Relaxed point defects in KNa2As (Pmmn)

Each is one defect in a periodic cell, named by the atoms that it adds and removes. Nearby atoms may have rearranged, and its site needn't be the most stable one. Unless it was free, the lattice is the bulk crystal's, which may come from another functional.

One interstitial As atom (As13K12Na24, charge +1), loosely relaxed in r2SCAN:
49
Lattice="0 6.5969 -7.1403 0 -6.5969 -7.1403 -15.1357 0 0" pbc="T T T"
As -3.965 -1.743 -12.345
As -8.917 -1.457 -12.152
As -14.047 -1.446 -12.01
Na -1.844 -0.115 -11.775
Na -6.369 -0.076 -11.558
As -14.616 0.948 -11.404
Na -11.577 0.17 -11.259
Na -3.892 -3.59 -10.015
Na -3.661 3.015 -10.021
Na -13.918 -3.464 -9.9
Na -8.837 -3.467 -9.906
Na -13.698 3.096 -9.853
Na -8.828 0.231 -9.753
Na -8.781 3.173 -9.804
Na -3.948 -0.059 -9.749
As -1.053 1.414 -9.306
As -6.221 1.653 -9.11
Na -13.618 -0.011 -8.903
As -11.242 1.823 -8.762
K -1.344 -1.772 -7.73
K -6.318 4.969 -7.673
K -1.209 5.148 -7.675
K -11.071 -1.769 -7.599
K -6.377 -1.731 -7.62
K -11.268 5.128 -7.536
K -13.778 -4.689 -7.019
K -3.889 -4.908 -6.822
K -8.826 -4.971 -6.685
K -3.848 1.644 -6.636
K -8.732 1.755 -6.544
K -13.848 1.903 -6.38
As -13.803 -1.55 -5.381
As -3.738 -1.752 -5.216
As -8.782 -1.732 -5.121
Na -1.082 -3.251 -4.659
Na -11.281 -0.019 -4.701
Na -6.304 -0.197 -4.485
Na -1.251 -0.228 -4.543
Na -6.273 -3.163 -4.359
Na -6.436 3.51 -4.43
Na -1.406 3.522 -4.372
Na -11.315 3.671 -4.354
Na -11.325 -3.017 -4.286
Na -13.811 0.12 -2.95
Na -3.783 0.032 -2.835
Na -8.855 0.118 -2.822
As -1.281 1.591 -2.202
As -11.362 1.657 -2.226
As -6.345 1.595 -2.127

One interstitial As atom (As13K12Na24, charge +3), relaxed in r2SCAN:
49
Lattice="0 6.5969 -7.1403 0 -6.5969 -7.1403 -15.1357 0 0" pbc="T T T"
As -13.863 -1.402 -12.745
Na -11.275 -0.134 -11.774
Na -1.316 -0.129 -11.794
Na -6.289 -0.202 -11.708
Na -13.865 0.424 -10.33
Na -8.927 -3.635 -10.183
Na -3.673 -3.649 -10.172
Na -13.859 -2.659 -9.965
Na -8.789 -0.025 -10.016
Na -3.795 -0.028 -10.015
Na -8.777 2.906 -10.001
Na -3.821 2.905 -9.995
Na -13.871 3.202 -9.412
As -11.348 1.521 -9.255
As -6.298 1.49 -9.289
As -1.25 1.523 -9.267
K -11.047 4.76 -7.78
K -1.551 4.753 -7.778
K -6.297 -1.756 -7.743
K -11.077 -1.533 -7.708
K -1.497 -1.515 -7.679
K -6.316 4.698 -7.634
K -13.875 1.387 -6.848
K -8.76 1.583 -6.804
K -3.838 1.577 -6.8
K -8.707 -4.936 -6.639
K -3.89 -4.933 -6.639
K -13.844 -4.379 -6.49
As -8.844 4.837 -5.266
As -3.751 4.831 -5.264
As -8.849 -1.679 -5.105
As -3.759 -1.674 -5.095
Na -6.312 -0.071 -4.673
Na -11.556 3.467 -4.726
Na -1.037 3.466 -4.711
Na -6.299 -3.084 -4.358
Na -6.293 3.467 -4.411
As -13.876 -1.221 -4.319
Na -11.169 -0.058 -4.345
Na -1.452 -0.064 -4.285
Na -1.269 -3.058 -4.222
Na -11.33 -3.04 -4.194
As -13.865 1.229 -3.605
Na -8.54 -0.124 -2.67
Na -4.12 -0.145 -2.656
As -6.312 1.631 -2.085
As -11.799 1.759 -2.136
As -0.774 1.778 -2.115
Na -13.867 -0.285 -1.164

One interstitial As atom (As13K12Na24, charge +2, atomic moments summing to 0.5 μB), relaxed in r2SCAN:
49
Lattice="0 6.5969 -7.1403 0 -6.5969 -7.1403 -15.1357 0 0" pbc="T T T"
As -3.921 -1.709 -12.358
As -8.93 -1.468 -12.163
As -14.08 -1.406 -12.033
Na -1.745 -0.039 -11.914
Na -6.366 -0.079 -11.587
Na -11.474 0.09 -11.233
As -14.417 0.858 -11.107
Na -3.702 2.994 -10.064
Na -3.917 -3.604 -10.024
Na -8.832 -3.495 -9.945
Na -8.776 3.168 -9.858
Na -13.927 -3.41 -9.802
Na -3.928 -0.087 -9.824
Na -8.787 0.212 -9.759
Na -13.69 3.242 -9.843
As -1.021 1.384 -9.329
As -6.218 1.638 -9.135
As -11.293 1.852 -8.828
Na -13.582 -0.074 -8.452
K -1.374 5.061 -7.772
K -1.433 -1.81 -7.725
K -6.32 4.955 -7.694
K -10.994 -1.869 -7.627
K -6.362 -1.723 -7.631
K -11.209 5.174 -7.587
K -13.802 -4.822 -6.94
K -3.968 -4.895 -6.836
K -8.794 -4.979 -6.702
K -3.919 1.632 -6.611
K -8.75 1.738 -6.574
K -13.878 2.065 -6.315
As -13.814 -1.513 -5.477
As -3.729 -1.759 -5.192
As -8.786 -1.723 -5.142
Na -11.293 -0.034 -4.715
Na -1.038 -3.195 -4.633
Na -1.284 -0.163 -4.587
Na -6.315 -0.192 -4.483
Na -6.281 -3.148 -4.373
Na -11.32 -3.042 -4.367
Na -6.427 3.527 -4.431
Na -11.301 3.619 -4.388
Na -1.427 3.562 -4.298
Na -13.847 0.175 -2.991
Na -8.861 0.129 -2.86
Na -3.804 0.033 -2.827
As -1.289 1.584 -2.155
As -11.391 1.661 -2.233
As -6.359 1.595 -2.145

As in place of one K atom (As13K11Na24, charge +2), loosely relaxed in r2SCAN:
48
Lattice="0 6.5969 -7.1403 0 -6.5969 -7.1403 -15.1357 0 0" pbc="T T T"
As -8.861 -1.845 -12.253
As -3.753 -1.843 -12.251
Na -11.525 -0.029 -12.018
Na -1.086 -0.032 -12.015
Na -6.307 -0.347 -11.491
Na -13.874 0.151 -10.156
Na -8.96 0.143 -10.062
Na -3.655 0.146 -10.061
Na -13.878 3.127 -10.123
Na -8.955 3.139 -10.051
Na -3.66 3.14 -10.047
Na -13.873 -3.384 -9.671
Na -8.607 -3.319 -9.727
Na -4.007 -3.316 -9.726
As -11.402 1.635 -9.454
As -1.212 1.635 -9.454
As -6.307 1.641 -9.358
As -11.774 -4.935 -8.258
As -0.833 -4.933 -8.251
K -11.441 -1.355 -7.596
K -6.304 -1.44 -7.579
K -1.166 -1.355 -7.596
K -11.434 4.643 -7.615
K -1.181 4.64 -7.613
K -6.307 4.735 -7.591
As -13.869 -4.947 -6.994
K -13.876 1.64 -6.865
K -8.892 1.642 -6.839
K -3.717 1.64 -6.839
K -8.665 -4.942 -6.393
K -3.946 -4.941 -6.393
As -8.859 -1.45 -5.086
As -3.75 -1.452 -5.085
As -13.875 4.598 -5.095
As -13.875 -1.307 -5.05
Na -11.526 -3.241 -4.83
Na -1.094 -3.24 -4.831
Na -6.3 0.016 -4.461
Na -6.306 3.273 -4.489
Na -6.306 -2.953 -4.34
Na -11.334 -0.18 -4.252
Na -11.329 3.508 -4.257
Na -1.278 -0.18 -4.247
Na -1.286 3.501 -4.25
Na -8.614 0.022 -2.57
Na -3.996 0.021 -2.568
Na -13.874 0.08 -2.502
As -6.305 1.656 -1.829

As in place of one K atom (As13K11Na24, charge +3, atomic moments summing to 0.5 μB), loosely relaxed in r2SCAN:
48
Lattice="0 6.5969 -7.1403 0 -6.5969 -7.1403 -15.1357 0 0" pbc="T T T"
As -8.862 -1.831 -12.248
As -3.75 -1.829 -12.247
Na -11.535 -0.009 -12.082
Na -1.082 -0.009 -12.08
Na -6.307 -0.321 -11.537
Na -13.874 0.154 -10.165
Na -8.948 0.147 -10.073
Na -3.67 0.15 -10.069
Na -13.873 3.126 -10.137
Na -8.936 3.129 -10.053
Na -3.676 3.13 -10.053
Na -13.874 -3.406 -9.661
Na -8.612 -3.329 -9.724
Na -4.003 -3.327 -9.723
As -11.396 1.636 -9.483
As -1.216 1.638 -9.483
As -6.307 1.64 -9.369
As -11.79 -4.932 -8.199
As -0.819 -4.932 -8.195
K -6.305 -1.453 -7.587
K -11.437 -1.362 -7.598
K -1.172 -1.361 -7.599
K -11.427 4.645 -7.614
K -1.185 4.646 -7.614
K -6.305 4.744 -7.592
As -13.871 -4.935 -6.948
K -13.873 1.642 -6.82
K -8.882 1.641 -6.808
K -3.728 1.641 -6.807
K -8.65 -4.941 -6.407
K -3.962 -4.939 -6.407
As -8.864 -1.469 -5.077
As -3.748 -1.469 -5.077
As -13.874 4.609 -5.075
As -13.874 -1.315 -5.027
Na -11.526 -3.265 -4.893
Na -1.081 -3.27 -4.898
Na -6.308 3.295 -4.456
Na -6.307 -2.98 -4.386
Na -6.305 0.009 -4.438
Na -11.328 -0.187 -4.235
Na -1.285 -0.19 -4.234
Na -11.326 3.53 -4.245
Na -1.286 3.53 -4.244
Na -8.615 0.028 -2.559
Na -3.999 0.028 -2.559
Na -13.874 0.073 -2.466
As -6.306 1.656 -1.831

As in place of one K atom (As13K11Na24, charge -1, atomic moments summing to 0.4 μB), loosely relaxed in r2SCAN:
48
Lattice="0 6.5969 -7.1403 0 -6.5969 -7.1403 -15.1357 0 0" pbc="T T T"
As -3.754 -1.702 -12.284
As -8.812 -1.642 -12.281
As -13.824 -1.873 -12.017
Na -0.973 0.062 -11.886
Na -11.454 -0.116 -11.618
Na -6.262 -0.177 -11.531
Na -3.606 0.141 -9.982
Na -3.623 3.15 -10.007
Na -8.775 -3.452 -9.876
Na -3.92 -3.449 -9.91
Na -8.857 0.155 -9.925
Na -8.88 3.15 -9.936
Na -13.871 0.145 -9.848
Na -13.867 3.188 -9.815
Na -13.779 -3.534 -9.434
As -11.347 1.644 -9.167
As -6.261 1.651 -9.192
As -1.203 1.662 -9.176
K -6.292 -1.636 -7.676
K -11.402 -1.702 -7.56
K -1.181 -1.568 -7.588
K -6.296 4.904 -7.641
K -1.187 4.94 -7.569
K -11.408 5.011 -7.548
As -0.252 -4.835 -7.256
K -8.779 -4.964 -6.675
K -3.708 -4.977 -6.676
K -8.926 1.651 -6.685
K -3.694 1.657 -6.74
K -13.849 1.642 -6.54
As -8.822 -1.677 -5.177
As -3.78 -1.626 -5.207
As -13.83 -1.443 -4.894
Na -0.987 -3.361 -4.715
Na -6.335 -0.117 -4.557
Na -11.489 -3.235 -4.524
Na -6.33 3.416 -4.499
Na -6.282 -3.126 -4.397
Na -1.248 -0.326 -4.317
Na -11.312 -0.172 -4.279
Na -11.324 3.414 -4.281
Na -1.211 3.537 -4.294
Na -3.965 0.049 -2.78
Na -8.756 0.112 -2.753
Na -13.806 0.274 -2.407
As -1.533 1.533 -2.145
As -6.31 1.63 -2.066
As -11.147 1.619 -1.992

As in place of one Na atom (As13K12Na23, charge +2), loosely relaxed in r2SCAN:
48
Lattice="0 6.5969 -7.1403 0 -6.5969 -7.1403 -15.1357 0 0" pbc="T T T"
As -8.862 -1.67 -12.329
As -3.753 -1.67 -12.331
As -13.877 -1.248 -11.94
Na -11.267 -0.069 -11.704
Na -1.352 -0.064 -11.713
Na -6.307 -0.153 -11.636
Na -13.877 3.16 -10.011
Na -8.817 -3.472 -9.89
Na -3.799 -3.472 -9.89
Na -8.807 0.01 -9.893
Na -3.807 0.009 -9.892
Na -8.762 3.106 -9.937
Na -3.846 3.103 -9.935
Na -13.874 -3.282 -9.677
As -13.878 -0.033 -9.69
As -11.693 1.451 -9.325
As -0.928 1.453 -9.328
As -6.307 1.563 -9.166
K -6.305 4.944 -7.652
K -11.335 5.062 -7.685
K -1.28 5.063 -7.688
K -6.307 -1.688 -7.591
K -11.464 -1.644 -7.636
K -1.149 -1.641 -7.638
K -8.79 -4.905 -6.721
K -3.829 -4.903 -6.72
K -13.878 1.388 -6.663
K -13.873 -4.858 -6.623
K -8.769 1.599 -6.56
K -3.84 1.598 -6.56
As -8.85 -1.681 -5.075
As -3.765 -1.68 -5.075
As -13.875 -1.608 -5.073
Na -11.375 -3.128 -4.524
Na -1.243 -3.128 -4.534
Na -6.305 -3.176 -4.442
Na -6.307 3.47 -4.396
Na -11.332 -0.156 -4.336
Na -6.306 -0.204 -4.347
Na -1.281 -0.16 -4.327
Na -11.351 3.52 -4.284
Na -1.265 3.526 -4.28
Na -13.873 0.29 -2.789
Na -8.812 0.156 -2.71
Na -3.803 0.156 -2.71
As -11.363 1.686 -1.984
As -6.307 1.664 -2.044
As -1.251 1.688 -1.98

As in place of one Na atom (As13K12Na23, charge -2), loosely relaxed in r2SCAN:
48
Lattice="0 6.5969 -7.1403 0 -6.5969 -7.1403 -15.1357 0 0" pbc="T T T"
As -8.805 -1.52 -12.043
As -3.809 -1.519 -12.046
Na -6.305 0.035 -11.449
Na -11.286 0.068 -11.172
Na -1.332 0.07 -11.171
As -13.876 -0.961 -10.789
Na -13.875 -3.787 -10.08
Na -13.876 2.013 -10.121
Na -8.745 3.255 -9.954
Na -3.87 3.255 -9.953
Na -8.9 -3.437 -9.768
Na -3.715 -3.437 -9.772
Na -8.751 0.252 -9.627
Na -3.863 0.251 -9.621
As -6.308 1.848 -9.093
As -11.079 1.921 -8.991
As -1.534 1.924 -8.989
K -11.7 -1.635 -7.879
K -0.914 -1.636 -7.877
K -6.308 -1.586 -7.629
K -11.209 4.942 -7.574
K -1.403 4.943 -7.571
K -6.309 5.066 -7.492
K -13.875 1.388 -7.047
K -13.873 -5.192 -6.633
K -8.978 -4.878 -6.589
K -3.637 -4.873 -6.586
K -8.797 1.828 -6.573
K -3.818 1.83 -6.571
As -13.875 4.245 -5.782
As -13.874 -1.71 -5.197
As -8.82 -1.547 -5.229
As -3.797 -1.545 -5.227
Na -11.448 0.04 -4.632
Na -1.166 0.04 -4.634
Na -6.308 -3.033 -4.474
Na -6.308 -0.056 -4.415
Na -11.437 3.616 -4.368
Na -1.176 3.62 -4.363
Na -11.423 -2.92 -4.202
Na -1.192 -2.919 -4.204
Na -6.307 3.605 -4.205
Na -8.884 0.143 -2.792
Na -3.734 0.142 -2.791
Na -13.875 -0.313 -2.597
As -11.349 1.544 -2.035
As -1.267 1.541 -2.034
As -6.307 1.651 -1.955

As in place of one Na atom (As13K12Na23, charge +1, atomic moments summing to 0.5 μB), loosely relaxed in r2SCAN:
48
Lattice="0 6.5969 -7.1403 0 -6.5969 -7.1403 -15.1357 0 0" pbc="T T T"
As -8.865 -1.666 -12.322
As -3.751 -1.666 -12.323
As -13.876 -1.427 -12.122
Na -6.308 -0.164 -11.617
Na -11.316 -0.091 -11.624
Na -1.299 -0.087 -11.627
Na -13.873 3.024 -9.991
Na -8.832 -3.464 -9.895
Na -3.784 -3.463 -9.896
As -13.875 0.022 -9.883
Na -8.815 0.037 -9.887
Na -3.803 0.038 -9.889
Na -8.804 3.093 -9.922
Na -3.81 3.093 -9.922
Na -13.875 -3.218 -9.688
As -11.46 1.549 -9.222
As -6.308 1.571 -9.173
As -1.156 1.553 -9.224
K -6.306 4.93 -7.65
K -11.376 5.003 -7.672
K -1.238 5.006 -7.671
K -6.307 -1.677 -7.588
K -11.493 -1.601 -7.649
K -1.123 -1.6 -7.649
K -13.878 1.377 -6.753
K -8.818 -4.904 -6.697
K -3.799 -4.902 -6.697
K -13.874 -4.897 -6.6
K -8.815 1.601 -6.617
K -3.797 1.603 -6.617
As -8.842 -1.657 -5.08
As -3.773 -1.656 -5.078
As -13.874 -1.629 -5.029
Na -11.355 -3.117 -4.469
Na -1.258 -3.117 -4.471
Na -6.308 -3.165 -4.418
Na -6.307 -0.164 -4.377
Na -6.308 3.455 -4.408
Na -11.347 -0.143 -4.342
Na -1.266 -0.145 -4.337
Na -11.376 3.479 -4.344
Na -1.239 3.482 -4.341
Na -13.873 0.308 -2.757
Na -8.825 0.152 -2.703
Na -3.79 0.152 -2.702
As -11.362 1.699 -1.981
As -6.307 1.665 -2.029
As -1.252 1.7 -1.98

K in place of one As atom (As11K13Na24, charge +2), relaxed in r2SCAN:
48
Lattice="0 6.5969 -7.1403 0 -6.5969 -7.1403 -15.1357 0 0" pbc="T T T"
As -13.874 -1.656 -12.199
As -8.843 -1.647 -12.245
As -3.767 -1.645 -12.241
Na -11.374 -0.171 -11.503
Na -6.303 -0.181 -11.523
Na -1.238 -0.169 -11.501
Na -8.78 -3.604 -10.038
Na -3.833 -3.591 -10.023
Na -8.784 0.301 -10.03
Na -3.824 0.3 -10.022
Na -13.874 3.072 -9.913
Na -13.877 -3.433 -9.841
Na -13.873 0.116 -9.826
Na -8.725 3.228 -9.689
Na -3.889 3.229 -9.694
As -11.365 1.619 -9.085
As -6.306 1.647 -9.129
As -1.246 1.624 -9.086
K -10.563 -1.658 -7.925
K -2.035 -1.656 -7.925
K -6.304 -1.65 -7.637
K -11.296 4.939 -7.587
K -1.318 4.943 -7.589
K -6.301 4.956 -7.533
K -13.876 -5.422 -6.774
K -13.875 2.094 -6.748
K -8.779 -4.977 -6.644
K -3.832 -4.978 -6.648
K -8.77 1.669 -6.639
K -3.843 1.671 -6.643
K -13.857 -1.696 -6.514
As -8.803 -1.651 -5.033
As -3.811 -1.652 -5.038
Na -6.307 -3.181 -4.404
Na -6.311 -0.14 -4.386
Na -11.37 3.464 -4.368
Na -6.304 3.48 -4.385
Na -1.246 3.464 -4.373
Na -11.074 -3.276 -4.298
Na -1.534 -3.275 -4.301
Na -11.082 -0.021 -4.31
Na -1.525 -0.026 -4.322
Na -13.875 0.207 -2.78
Na -3.873 0.079 -2.568
Na -8.737 0.07 -2.546
As -6.306 1.644 -1.99
As -11.358 1.669 -1.958
As -1.256 1.667 -1.965

K in place of one As atom (As11K13Na24, charge +4), relaxed in r2SCAN:
48
Lattice="0 6.5969 -7.1403 0 -6.5969 -7.1403 -15.1357 0 0" pbc="T T T"
As -13.874 -1.659 -12.207
As -8.841 -1.65 -12.196
As -3.771 -1.65 -12.196
Na -11.352 -0.199 -11.499
Na -6.304 -0.199 -11.498
Na -1.261 -0.195 -11.504
Na -8.754 -3.65 -10.054
Na -8.754 0.348 -10.052
Na -3.861 -3.636 -10.04
Na -3.855 0.344 -10.048
Na -13.874 -3.464 -9.921
Na -13.875 0.136 -9.914
Na -13.874 3.04 -9.719
Na -3.912 3.273 -9.657
Na -8.697 3.273 -9.648
As -11.377 1.645 -9.095
As -6.305 1.685 -9.132
As -1.235 1.652 -9.103
K -10.431 -1.652 -8.025
K -2.159 -1.646 -8.02
K -6.303 -1.649 -7.706
K -11.249 4.937 -7.542
K -1.365 4.939 -7.543
K -6.303 4.953 -7.471
K -13.846 -1.702 -6.793
K -13.875 -5.445 -6.695
K -13.877 2.112 -6.684
K -8.743 -5.014 -6.639
K -3.87 -5.012 -6.641
K -8.733 1.712 -6.642
K -3.879 1.713 -6.644
As -8.832 -1.65 -5.061
As -3.787 -1.646 -5.065
Na -6.308 -3.213 -4.428
Na -6.311 -0.106 -4.398
Na -11.349 3.492 -4.358
Na -6.305 3.493 -4.359
Na -1.266 3.492 -4.359
Na -10.98 -3.362 -4.315
Na -1.63 -3.354 -4.324
Na -10.981 0.075 -4.348
Na -1.632 0.072 -4.348
Na -13.875 0.224 -2.596
Na -8.714 0.029 -2.512
Na -3.901 0.033 -2.51
As -11.378 1.636 -1.961
As -6.308 1.612 -1.984
As -1.236 1.636 -1.965

K in place of one As atom (As11K13Na24, charge +3, atomic moments summing to 0.3 μB), relaxed in r2SCAN:
48
Lattice="0 6.5969 -7.1403 0 -6.5969 -7.1403 -15.1357 0 0" pbc="T T T"
As -13.875 -1.656 -12.212
As -8.842 -1.651 -12.207
As -3.772 -1.65 -12.206
Na -11.358 -0.191 -11.5
Na -6.305 -0.189 -11.504
Na -1.258 -0.182 -11.51
Na -8.766 -3.629 -10.03
Na -3.843 -3.626 -10.029
Na -8.769 0.326 -10.027
Na -3.842 0.324 -10.026
Na -13.874 -3.47 -9.91
Na -13.877 0.15 -9.898
Na -13.874 3.067 -9.82
Na -8.713 3.247 -9.675
Na -3.898 3.244 -9.686
As -11.378 1.63 -9.083
As -1.235 1.637 -9.091
As -6.306 1.67 -9.126
K -10.469 -1.656 -7.99
K -2.119 -1.651 -7.98
K -6.302 -1.649 -7.671
K -11.264 4.937 -7.553
K -1.351 4.939 -7.554
K -6.303 4.953 -7.491
K -13.877 -5.427 -6.716
K -13.847 -1.687 -6.749
K -13.879 2.098 -6.706
K -8.757 -4.999 -6.636
K -3.855 -4.996 -6.638
K -8.749 1.693 -6.639
K -3.862 1.693 -6.641
As -8.826 -1.648 -5.045
As -3.792 -1.647 -5.048
Na -6.308 -3.182 -4.404
Na -6.309 -0.111 -4.397
Na -11.355 3.478 -4.363
Na -6.305 3.485 -4.365
Na -1.26 3.482 -4.362
Na -11.041 -3.322 -4.308
Na -1.569 -3.314 -4.316
Na -11.049 0.026 -4.333
Na -1.562 0.021 -4.339
Na -13.875 0.197 -2.677
Na -8.731 0.05 -2.533
Na -3.883 0.058 -2.543
As -6.307 1.623 -1.981
As -1.237 1.651 -1.954
As -11.376 1.652 -1.95

K in place of one As atom (As11K13Na24, charge +1, atomic moments summing to 0.3 μB), relaxed in r2SCAN:
48
Lattice="0 6.5969 -7.1403 0 -6.5969 -7.1403 -15.1357 0 0" pbc="T T T"
As -8.834 -1.647 -12.253
As -3.776 -1.645 -12.25
As -13.874 -1.651 -12.231
Na -11.388 -0.164 -11.504
Na -6.303 -0.177 -11.528
Na -1.226 -0.163 -11.502
Na -8.777 -3.578 -10.016
Na -3.833 -3.576 -10.013
Na -8.779 0.275 -10.01
Na -3.828 0.279 -10.006
Na -13.87 3.117 -9.857
Na -13.878 -3.382 -9.761
Na -13.875 0.07 -9.745
Na -8.74 3.215 -9.703
Na -3.871 3.217 -9.723
As -11.304 1.628 -9.109
As -6.305 1.649 -9.125
As -1.305 1.643 -9.116
K -10.66 -1.658 -7.94
K -1.942 -1.657 -7.95
K -6.302 -1.652 -7.633
K -11.329 4.942 -7.616
K -1.284 4.943 -7.619
K -6.301 4.954 -7.545
K -13.879 -5.41 -6.811
K -13.875 2.083 -6.784
K -3.809 -4.974 -6.656
K -8.804 -4.969 -6.647
K -8.801 1.662 -6.642
K -3.816 1.666 -6.649
K -13.851 -1.687 -6.358
As -8.798 -1.655 -5.051
As -3.822 -1.654 -5.066
Na -6.309 -3.183 -4.4
Na -6.312 -0.145 -4.39
Na -11.385 3.461 -4.362
Na -6.304 3.477 -4.391
Na -1.23 3.46 -4.37
Na -1.506 -3.252 -4.307
Na -11.106 -3.25 -4.289
Na -1.502 -0.052 -4.326
Na -11.105 -0.044 -4.305
Na -13.874 0.17 -2.731
Na -8.746 0.081 -2.57
Na -3.865 0.083 -2.592
As -6.305 1.642 -1.992
As -1.313 1.646 -1.995
As -11.3 1.659 -1.978

Na in place of one As atom (As11K12Na25, charge +3, atomic moments summing to 0.3 μB), relaxed in r2SCAN:
48
Lattice="0 6.5969 -7.1403 0 -6.5969 -7.1403 -15.1357 0 0" pbc="T T T"
As -13.873 -1.654 -12.194
As -8.847 -1.654 -12.221
As -3.766 -1.653 -12.219
Na -11.371 -0.184 -11.508
Na -6.306 -0.184 -11.522
Na -1.24 -0.183 -11.505
Na -8.775 -3.588 -10.005
Na -3.836 -3.588 -10.006
Na -8.78 0.271 -9.998
Na -3.831 0.275 -10.001
Na -13.874 -3.379 -9.781
Na -13.873 0.066 -9.779
Na -13.879 3.003 -9.825
Na -8.717 3.228 -9.704
Na -3.899 3.236 -9.7
As -11.368 1.672 -9.123
As -6.306 1.666 -9.141
As -1.248 1.673 -9.121
K -10.742 -1.673 -7.946
K -1.873 -1.671 -7.947
K -6.306 -1.666 -7.7
K -11.278 4.939 -7.562
K -1.334 4.942 -7.561
K -6.306 4.945 -7.512
K -13.874 -5.373 -6.707
K -8.755 -5.021 -6.662
K -3.858 -5.02 -6.663
K -8.751 1.695 -6.657
K -3.862 1.695 -6.657
K -13.875 2.055 -6.694
Na -13.874 -1.652 -5.927
As -8.812 -1.672 -5.107
As -3.803 -1.668 -5.106
Na -11.017 -3.334 -4.355
Na -1.601 -3.33 -4.352
Na -6.307 -3.22 -4.429
Na -6.308 -0.135 -4.428
Na -11.019 0.011 -4.393
Na -1.593 0.014 -4.389
Na -11.367 3.463 -4.379
Na -6.306 3.473 -4.382
Na -1.245 3.464 -4.38
Na -13.873 0.266 -2.678
Na -8.726 0.04 -2.585
Na -3.888 0.042 -2.585
As -11.357 1.594 -2.01
As -6.306 1.601 -2.016
As -1.255 1.596 -2.008

Na in place of one As atom (As11K12Na25, charge -1, atomic moments summing to 0.8 μB), relaxed in r2SCAN:
48
Lattice="0 6.5969 -7.1403 0 -6.5969 -7.1403 -15.1357 0 0" pbc="T T T"
As -8.836 -1.65 -12.316
As -3.777 -1.65 -12.318
As -13.875 -1.655 -12.183
Na -6.306 -0.164 -11.583
Na -11.426 -0.133 -11.525
Na -1.187 -0.136 -11.524
Na -8.808 -3.505 -9.994
Na -3.806 -3.504 -9.995
Na -8.808 0.185 -9.973
Na -3.805 0.184 -9.973
Na -13.875 3.035 -9.955
Na -8.777 3.163 -9.771
Na -3.838 3.162 -9.772
Na -13.874 -3.344 -9.642
Na -13.874 0.026 -9.621
As -11.274 1.611 -9.122
As -6.307 1.594 -9.142
As -1.34 1.611 -9.121
K -10.956 -1.672 -7.754
K -1.656 -1.671 -7.753
K -11.381 4.942 -7.664
K -1.232 4.941 -7.66
K -6.305 -1.666 -7.6
K -6.306 4.945 -7.626
K -13.874 -5.267 -6.765
K -8.847 -4.936 -6.659
K -3.768 -4.937 -6.659
K -8.842 1.61 -6.651
K -13.873 1.947 -6.747
K -3.772 1.607 -6.65
Na -13.875 -1.68 -5.725
As -8.748 -1.666 -5.043
As -3.866 -1.666 -5.042
Na -6.308 -3.187 -4.374
Na -6.307 -0.162 -4.378
Na -11.177 -0.097 -4.369
Na -1.437 -0.097 -4.369
Na -11.419 3.416 -4.404
Na -1.195 3.413 -4.404
Na -6.307 3.464 -4.446
Na -11.175 -3.237 -4.349
Na -1.439 -3.239 -4.35
Na -13.874 0.236 -2.826
Na -8.779 0.123 -2.643
Na -3.836 0.124 -2.643
As -11.277 1.661 -2.013
As -6.306 1.682 -2.02
As -1.336 1.661 -2.012

One interstitial Na atom (As24K24Na49, charge +1), relaxed in r2SCAN:
97
Lattice="0 0 14.2805 0 -13.1938 7.1403 15.1357 0 0" pbc="T T T"
As 1.36 -1.543 1.905
As 6.207 -1.542 1.897
As 11.351 -1.651 1.955
Na 3.783 -3.313 2.452
Na 8.804 -3.122 2.654
Na 13.899 -3.115 2.654
Na 8.876 -0.151 2.67
Na 13.828 -0.148 2.67
Na 3.776 -0.647 3.457
Na 11.351 -6.383 4.348
Na 1.294 -3.395 4.315
Na 6.272 -3.394 4.313
Na 11.352 -3.418 4.335
Na 1.274 -6.425 4.37
Na 6.294 -6.421 4.369
As 3.785 -4.876 5.007
As 8.806 -4.894 5.038
As 13.896 -4.897 5.038
K 8.873 -8.183 6.645
K 13.838 -8.192 6.649
K 3.784 -8.274 6.658
K 8.81 -1.673 6.691
K 13.892 -1.674 6.691
K 3.784 -1.666 6.826
K 11.352 -11.526 7.602
K 0.951 -11.4 7.649
K 6.655 -11.371 7.643
K 1.264 -4.973 7.559
K 6.299 -4.97 7.56
K 11.35 -4.926 7.573
Na 3.835 -12.941 7.921
As 1.249 -8.27 9.138
As 6.32 -8.265 9.139
As 11.352 -8.235 9.148
As 11.35 -1.671 9.19
As 1.281 -1.684 9.275
As 6.286 -1.683 9.276
Na 3.784 -9.851 9.833
Na 8.855 -9.686 9.924
Na 13.852 -9.697 9.918
Na 3.784 -6.865 9.892
Na 8.849 -6.737 9.868
Na 13.854 -6.743 9.871
Na 3.786 -3.253 9.893
Na 8.842 -3.168 9.912
Na 13.855 -3.166 9.914
Na 8.804 -0.18 9.921
Na 13.899 -0.18 9.924
Na 3.784 -0.2 10.018
Na 6.387 -12.928 11.442
Na 11.352 -13.085 11.533
Na 1.179 -12.923 11.458
Na 11.352 -10.082 11.532
Na 1.243 -6.538 11.529
Na 6.33 -6.531 11.53
Na 1.221 -3.604 11.513
Na 6.34 -3.591 11.531
Na 1.271 -10.003 11.586
Na 6.295 -10.005 11.587
Na 11.351 -6.489 11.566
Na 11.349 -3.507 11.561
As 8.841 -11.563 12.233
As 13.86 -11.562 12.236
As 3.785 -11.559 12.321
As 3.782 -5.132 12.269
As 8.837 -5.015 12.285
As 13.865 -5.017 12.283
K 3.757 -2.137 13.498
K 8.846 -1.676 13.745
K 13.861 -1.679 13.748
K 3.786 -8.335 13.849
K 8.863 -8.309 13.835
K 13.839 -8.311 13.837
K 1.181 -5.092 14.734
K 6.376 -5.09 14.734
K 1.248 -11.611 14.768
K 6.317 -11.611 14.765
K 11.35 -11.594 14.756
K 11.352 -4.984 14.767
As 1.27 -8.317 16.337
As 6.296 -8.315 16.335
As 11.351 -8.268 16.323
Na 8.838 -9.782 17.036
Na 13.868 -9.785 17.042
Na 3.783 -6.805 16.971
Na 8.824 -6.789 17.007
Na 13.876 -6.796 17.015
Na 3.783 -9.809 17.103
Na 11.353 -13.044 18.685
Na 1.231 -10.084 18.729
Na 6.336 -10.078 18.721
Na 11.353 -10.049 18.701
Na 1.249 -13.096 18.849
Na 6.322 -13.09 18.848
As 8.857 -11.553 19.399
As 13.851 -11.558 19.408
As 3.787 -11.591 19.587
